Relaxed point defects in Ba5BeB2N6 (P4/mmm)

Each is one defect in a periodic cell, named by the atoms that it adds and removes. Nearby atoms may have rearranged, and its site needn't be the most stable one. Unless it was free, the lattice is the bulk crystal's, which may come from another functional.

One Ba vacancy (B12Ba29Be6N36, net moment 1.8 μB), relaxed in r2SCAN+rVV10:
83
Lattice="0 8.2203 -8.0844 8.2203 0 -8.0844 0 0 -24.2531" pbc="T T T"
B 8.212 8.212 -36.344
N 8.196 8.196 -35
Ba 6.165 6.165 -34.306
Be 8.213 4.079 -32.345
N 8.206 5.591 -32.343
Be 4.079 8.213 -32.345
N 5.591 8.206 -32.343
Ba 8.209 8.209 -32.315
N 4.117 4.117 -30.99
Ba 6.343 1.892 -30.491
Ba 1.892 6.343 -30.491
Ba 6.149 6.149 -30.367
N 8.207 8.207 -29.638
N 4.107 1.35 -28.296
N 1.35 4.107 -28.296
Ba 4.077 4.077 -28.316
N 6.864 4.137 -28.271
B 8.216 4.136 -28.273
N 4.137 6.864 -28.271
B 4.136 8.216 -28.273
Ba 6.158 2.014 -26.247
Ba 2.014 6.158 -26.247
Ba 6.185 6.185 -26.217
Ba 1.872 1.872 -26.103
N 4.133 4.133 -25.603
N 2.567 0.002 -24.257
N 0.002 2.567 -24.257
N 8.196 2.596 -24.289
B 4.127 4.127 -24.254
N 2.596 8.196 -24.289
N 4.129 4.129 -22.904
Ba 1.881 1.881 -22.41
Ba 6.15 2.024 -22.296
Ba 2.024 6.15 -22.296
Ba 6.215 6.215 -22.249
N 0.01 0.01 -21.516
N 4.139 1.349 -20.187
N 1.349 4.139 -20.187
Ba 4.11 4.11 -20.211
N 6.871 4.081 -20.235
N 4.081 6.871 -20.235
N 8.21 8.21 -18.906
Ba 2.005 2.005 -18.172
Ba 6.196 2.07 -18.125
Ba 2.07 6.196 -18.125
Ba 6.339 6.339 -18.012
N 4.091 4.091 -17.517
Be 4.11 0 -16.169
Be 0 4.11 -16.169
B 4.093 4.093 -16.168
N 8.219 5.653 -16.165
N 5.653 8.219 -16.165
N 5.624 0.024 -16.133
N 0.024 5.624 -16.133
N 4.088 4.088 -14.819
Ba 6.348 6.348 -14.319
Ba 2.035 2.035 -14.204
Ba 6.206 2.062 -14.175
Ba 2.062 6.206 -14.175
N 4.084 1.357 -12.151
N 1.357 4.084 -12.151
B 0 0 -12.127
B 4.084 0.004 -12.149
B 0.004 4.084 -12.149
Ba 4.143 4.143 -12.106
N 6.87 4.113 -12.126
N 4.113 6.87 -12.126
N 0.014 0.014 -10.784
Ba 2.071 2.071 -10.055
Ba 6.328 1.877 -9.931
Ba 1.877 6.328 -9.931
N 4.103 4.103 -9.432
Ba 0.011 0.011 -8.106
N 2.629 0.014 -8.079
Be 4.141 0.008 -8.077
N 0.014 2.629 -8.079
Be 0.008 4.141 -8.077
B 4.11 4.11 -8.084
Ba 2.055 2.055 -6.115
N 0.024 0.024 -5.422
B 0.009 0.009 -4.077
B 4.11 0 -4.042
B 0 4.11 -4.042
